Relaxed structures: RhAgP2O8

One point defect at a time was put into RhAgP2O8: O vacancy (site 2 of 3); P vacancy. The perfect cell has 36 atoms. Its lattice was held, and the atoms relaxed.

RhAgP2O8 (C2/m), spin-polarized, relaxed in PBEsol:
{"group": "C2/m", "cell": {"a": 8.01, "b": 5.194, "c": 6.966, "beta": 93.62}, "sites": [["Ag", "2a", 0, 0, 0], ["O", "4i", 0.2394, 0, 0.4626], ["O", "4i", 0.2489, 0.5, 0.9135], ["O", "8j", 0.0384, 0.258, 0.7051], ["P", "4i", 0.1576, 0.5, 0.7169], ["Rh", "2c", 0, 0, 0.5]]}

A neutral O vacancy (site 2 of 3) in RhAgP2O8 (C2/m), 36-atom cell, spin-polarized, relaxed in PBEsol:
35
Lattice="-8.0099 0 -0.0487 3.5226 -2.5969 6.9741 -0.4823 5.1939 6.9498" pbc="T T T"
Ag -7.334 0.065 0.221
P -5.455 0.031 1.969
O -4.518 1.263 1.985
O -0.437 1.33 2.093
O -6.369 0.006 3.193
Rh -4.239 2.62 3.488
Rh -0.254 -0.009 3.558
O -2.174 -0.012 3.807
O -6.162 2.62 3.776
O -4.22 -1.198 4.693
O 0.007 -1.375 4.958
P -3.178 -0.081 4.968
O -3.971 1.275 4.964
O 0.032 1.349 5.01
P -7.14 2.687 4.961
O -6.529 2.943 6.347
O -2.593 -0.4 6.358
Ag -4.498 2.562 6.893
Ag -0.572 0.081 6.959
O 1.45 -0.092 7.537
O -2.473 2.529 7.498
O -5.053 3.952 8.81
P 2.102 -0.044 8.896
O -4.99 1.248 8.878
P -1.885 2.61 8.891
O -0.941 1.346 9.033
O -0.965 3.889 9.015
O -2.86 2.62 10.086
O 1.211 -0.021 10.154
Rh -4.816 2.587 10.29
O 1.282 2.586 10.597
O -4.608 1.276 11.721
O -0.427 1.318 11.908
P 0.538 2.59 11.971
O 1.339 2.593 13.227

A neutral P vacancy in RhAgP2O8 (C2/m), 36-atom cell, spin-polarized, relaxed in PBEsol:
35
Lattice="-8.0099 0 -0.0487 3.5226 -2.5969 6.9741 -0.4823 5.1939 6.9498" pbc="T T T"
O -6.309 -0.115 1.449
O -0.714 1.223 1.893
O -4.299 1.448 2.087
O -6.524 0.048 2.688
Rh -0.264 0.033 3.405
O -6.137 2.562 3.729
O -2.159 0.022 3.819
O -4.217 -1.123 4.657
O 0.061 -1.245 4.885
O 0.027 1.385 4.911
P -3.136 -0.046 4.998
O -3.911 1.34 5.027
P -7.071 2.662 4.954
O -6.404 2.795 6.326
O -2.545 -0.4 6.366
Ag -4.441 2.596 6.938
Ag -4.416 -2.546 6.975
Ag -0.538 -0.205 7.018
O 1.38 0.24 7.608
O -2.522 2.343 7.551
O -4.815 3.631 8.788
P 2.094 0.021 8.933
P -1.876 2.552 8.919
O -1.094 3.905 8.913
O -4.762 1.058 9.035
O -0.799 1.427 9.056
O 1.272 0.071 10.232
O -2.78 2.555 10.161
Rh -4.725 2.611 10.252
Rh -0.666 0.012 10.402
O 1.329 2.668 10.58
O -4.467 1.349 11.839
O -0.497 1.417 11.821
P 0.473 2.647 11.868
O 1.162 2.61 13.211
